Relaxed crystal structures

LaThCo4 (R3m), relaxed in r2SCAN:
{"group": "R3m", "cell": {"a": 4.964, "c": 13.868}, "sites": [["La", "3a", 0, 0, 0], ["Th", "3a", 0, 0, 0.2374], ["Co", "3a", 0, 0, 0.6152], ["Co", "9b", 0.1672, 0.8328, 0.453]]}

YCo4B (P6/mmm), relaxed in PBEsol:
{"group": "P6/mmm", "cell": {"a": 4.932, "c": 6.75}, "sites": [["Y", "1a", 0, 0, 0], ["Y", "1b", 0, 0, 0.5], ["Co", "2c", "1/3", "2/3", 0], ["Co", "6i", 0.5, 0, 0.2867], ["B", "2d", "1/3", "2/3", 0.5]]}
